Relaxed structures: P63/mmc Zr2InN(10-10) on Pmn21 Ag3PS4(010)

2 cells of Zr2InN(10-10) on 2 of Ag3PS4(010), with [1-210] along [001]; the film is strained by +1.6% and −1.2% in the plane and +0.0% along its normal. The learned potential PET-MAD placed the film on the substrate, for up to three pairs of terminations. DFT then relaxed up to 6 Å on each side of the interface, with the rest of the substrate held and the rest of the film rigid, and the same atoms of each slab alone.

The interface (48 Ag, 20 In, 20 N, 16 P, 64 S and 40 Zr atoms), relaxed in r2SCAN+rVV10:
208
Lattice="6.4887 0 0 0 15.1142 0 0 0 56" pbc="T T F"
S 6.057 2.116 7.231
S 6.057 5.45 7.238
S 6.057 9.674 7.231
S 6.057 13.007 7.238
Ag 3.854 1.743 8.209
Ag 3.85 5.804 8.22
Ag 3.854 9.3 8.209
Ag 3.85 13.361 8.22
P 0.174 3.782 8.273
S 2.227 3.775 8.273
P 0.174 11.339 8.273
S 2.227 11.332 8.273
Ag 6.319 0.006 8.692
Ag 6.319 7.563 8.692
S 2.489 0 9.282
S 2.489 7.557 9.282
S 5.776 3.778 10.167
S 5.776 11.335 10.167
Ag 3.12 3.776 10.668
Ag 3.12 11.333 10.668
P 3.419 0 11.128
P 3.419 7.557 11.128
S 5.467 7.554 11.106
S 5.467 15.111 11.106
Ag 0.328 2.185 11.779
Ag 0.328 5.371 11.78
Ag 0.328 9.742 11.779
Ag 0.328 12.928 11.78
S 2.776 1.675 12.137
S 2.776 5.882 12.137
S 2.776 9.232 12.137
S 2.776 13.439 12.137
S 6.021 2.103 14.265
S 6.021 5.454 14.265
S 6.021 9.661 14.265
S 6.021 13.011 14.265
Ag 3.581 1.687 14.584
Ag 3.581 5.87 14.584
Ag 3.581 9.244 14.584
Ag 3.581 13.428 14.584
P 0.167 3.778 15.29
S 2.207 3.778 15.307
P 0.167 11.336 15.29
S 2.207 11.336 15.307
Ag 6.468 0 15.626
Ag 6.468 7.557 15.626
S 2.545 0 16.105
S 2.545 7.557 16.105
S 5.789 3.778 17.152
S 5.789 11.336 17.152
Ag 3.223 3.778 17.631
Ag 3.223 11.336 17.631
S 5.451 0 17.95
S 5.451 7.557 17.95
P 3.411 0 17.967
P 3.411 7.557 17.967
Ag 0.337 2.092 18.674
Ag 0.337 5.465 18.674
Ag 0.337 9.649 18.674
Ag 0.337 13.022 18.674
S 2.776 1.675 18.992
S 2.776 5.882 18.992
S 2.776 9.232 18.992
S 2.776 13.439 18.992
S 6.021 2.103 21.12
S 6.021 5.454 21.12
S 6.021 9.661 21.12
S 6.021 13.011 21.12
Ag 3.581 1.687 21.438
Ag 3.581 5.87 21.438
Ag 3.581 9.244 21.438
Ag 3.581 13.428 21.438
P 0.167 3.778 22.145
P 0.167 11.336 22.145
S 2.207 3.778 22.162
S 2.207 11.336 22.162
Ag 6.468 0 22.48
Ag 6.468 7.557 22.48
S 2.545 0 22.96
S 2.545 7.557 22.96
S 5.789 3.778 24.007
S 5.789 11.336 24.007
Ag 3.223 3.778 24.486
Ag 3.223 11.336 24.486
P 3.411 0 24.822
S 5.451 0 24.804
P 3.411 7.557 24.822
S 5.451 7.557 24.804
Ag 0.337 2.092 25.528
Ag 0.337 5.465 25.528
Ag 0.337 9.649 25.528
Ag 0.337 13.022 25.528
S 2.776 1.675 25.846
S 2.776 5.882 25.846
S 2.776 9.232 25.846
S 2.776 13.439 25.846
S 6.021 2.103 27.975
S 6.021 5.454 27.975
S 6.021 9.661 27.975
S 6.021 13.011 27.975
Ag 1.038 0.014 28.188
Ag 3.4 1.712 28.335
Ag 3.352 6.109 28.332
Ag 3.483 13.616 28.369
Ag 3.384 8.921 28.727
P 0.263 11.301 28.866
S 2.319 11.338 28.855
P 0.125 3.8 28.991
S 2.176 3.829 29.314
Ag 5.653 7.497 29.47
S 4.194 0.135 30.205
S 5.571 3.864 30.786
S 5.99 11.044 30.787
S 0.945 15.05 30.762
Ag 3.74 6.347 31.017
Ag 1.875 9.77 31.082
S 1.196 7.305 31.272
Ag 4.507 8.985 31.497
P 2.761 0.196 31.648
Ag 1.355 4.213 32.021
Ag 6.004 1.744 32.14
Ag 6.409 12.963 32.122
S 2.852 2.264 32.583
S 2.959 11.593 32.575
P 1.58 7.367 33.281
S 3.594 7.472 33.654
S 0.683 5.638 34.027
In 6.053 14.76 33.98
S 0.488 8.948 34.053
In 2.781 14.538 34.168
Zr 1.258 11.834 34.529
Zr 4.402 12.005 34.558
Zr 1.216 2.209 34.664
Zr 4.422 2.167 34.697
N 6.032 3.346 35.617
N 2.839 3.416 35.621
N 6.007 10.927 35.648
N 2.844 10.831 35.672
Zr 1.198 4.622 36.444
Zr 4.438 4.572 36.534
Zr 1.179 9.612 36.499
Zr 4.427 9.625 36.505
In 1.138 14.662 36.639
In 4.478 14.656 36.627
In 2.798 7.107 37.401
Zr 2.814 2.033 37.469
Zr 6.075 2.062 37.483
In 6.017 7.101 37.476
Zr 2.81 12.179 37.483
Zr 6.063 12.164 37.469
N 1.2 3.368 38.389
N 4.441 3.36 38.388
N 1.19 10.868 38.391
N 4.433 10.861 38.365
Zr 2.811 4.601 39.359
Zr 6.074 4.6 39.367
Zr 2.807 9.623 39.358
Zr 6.06 9.628 39.361
In 2.819 14.67 39.389
In 6.063 14.672 39.393
Zr 1.201 2.067 40.282
Zr 4.445 2.067 40.282
In 1.194 7.114 40.29
In 4.438 7.114 40.29
Zr 1.187 12.16 40.282
Zr 4.431 12.16 40.282
N 2.821 3.336 41.233
N 6.065 3.336 41.233
N 2.81 10.891 41.229
N 6.055 10.891 41.229
Zr 1.197 4.605 42.18
Zr 4.442 4.605 42.18
Zr 1.19 9.623 42.178
Zr 4.434 9.623 42.178
In 1.194 14.671 42.171
In 4.438 14.671 42.171
Zr 2.821 2.046 43.119
Zr 6.066 2.046 43.119
In 2.808 7.115 43.085
In 6.052 7.115 43.085
Zr 2.81 12.179 43.118
Zr 6.054 12.179 43.118
N 1.198 3.313 44.061
N 4.442 3.313 44.061
N 1.192 10.92 44.06
N 4.436 10.92 44.06
Zr 2.817 4.632 44.948
Zr 6.061 4.632 44.948
Zr 2.815 9.596 44.945
Zr 6.06 9.596 44.945
In 2.821 14.669 45.257
In 6.065 14.669 45.257
Zr 1.198 2.16 45.961
Zr 4.442 2.16 45.961
In 1.191 7.114 45.95
In 4.435 7.114 45.95
Zr 1.191 12.063 45.966
Zr 4.435 12.063 45.966
N 2.821 3.374 46.946
N 6.065 3.374 46.946
N 2.817 10.85 46.949
N 6.062 10.85 46.949
Zr 1.197 4.636 47.684
Zr 4.441 4.636 47.684
Zr 1.199 9.587 47.684
Zr 4.443 9.587 47.684
In 2.821 7.113 48.829
In 6.065 7.113 48.829

The strained slab of P63/mmc Zr2InN(10-10) alone (20 In, 20 N and 40 Zr atoms), relaxed in r2SCAN+rVV10:
80
Lattice="6.4887 0 0 0 15.1142 0 0 0 28.8" pbc="T T F"
In 2.823 14.675 6.945
In 6.068 14.675 6.945
Zr 1.203 2.055 7.947
Zr 4.447 2.055 7.947
Zr 1.199 12.181 7.947
Zr 4.444 12.181 7.946
N 2.825 3.352 8.684
N 6.069 3.352 8.684
N 2.821 10.884 8.683
N 6.066 10.884 8.683
Zr 1.203 4.524 9.684
Zr 4.448 4.524 9.684
Zr 1.199 9.712 9.684
Zr 4.443 9.712 9.684
In 1.201 14.676 9.72
In 4.445 14.676 9.72
In 2.823 7.118 10.495
In 6.067 7.118 10.495
Zr 2.826 2.053 10.66
Zr 6.071 2.053 10.66
Zr 2.82 12.184 10.66
Zr 6.064 12.184 10.66
N 1.204 3.361 11.579
N 4.449 3.361 11.579
N 1.198 10.876 11.578
N 4.442 10.876 11.578
Zr 2.827 4.62 12.534
Zr 6.071 4.62 12.534
Zr 2.82 9.616 12.533
Zr 6.064 9.616 12.533
In 2.823 14.675 12.516
In 6.068 14.675 12.516
Zr 1.208 2.072 13.452
Zr 4.452 2.072 13.452
In 1.201 7.118 13.46
In 4.445 7.118 13.46
Zr 1.194 12.165 13.452
Zr 4.438 12.165 13.452
N 2.828 3.34 14.403
N 6.073 3.34 14.403
N 2.818 10.896 14.399
N 6.062 10.896 14.399
Zr 1.198 9.627 15.348
Zr 4.442 9.627 15.348
In 1.201 14.675 15.342
In 4.446 14.675 15.342
Zr 1.205 4.609 15.351
Zr 4.449 4.609 15.351
Zr 2.829 2.05 16.289
Zr 6.073 2.05 16.289
In 2.815 7.119 16.256
In 6.06 7.119 16.256
Zr 2.817 12.184 16.288
Zr 6.062 12.184 16.288
N 1.205 3.318 17.231
N 4.449 3.318 17.231
N 1.199 10.925 17.231
N 4.444 10.925 17.231
Zr 2.824 4.636 18.119
Zr 6.069 4.636 18.119
Zr 2.823 9.601 18.116
Zr 6.067 9.601 18.116
In 2.828 14.674 18.428
In 6.073 14.674 18.428
Zr 1.205 2.165 19.131
Zr 4.449 2.165 19.131
In 1.198 7.119 19.121
In 4.442 7.119 19.121
Zr 1.198 12.068 19.136
Zr 4.442 12.068 19.136
N 2.828 3.378 20.116
N 6.072 3.378 20.116
N 2.825 10.854 20.119
N 6.069 10.854 20.119
Zr 1.204 4.64 20.855
Zr 4.449 4.64 20.855
Zr 1.206 9.592 20.854
Zr 4.451 9.592 20.854
In 2.828 7.117 21.999
In 6.073 7.117 21.999
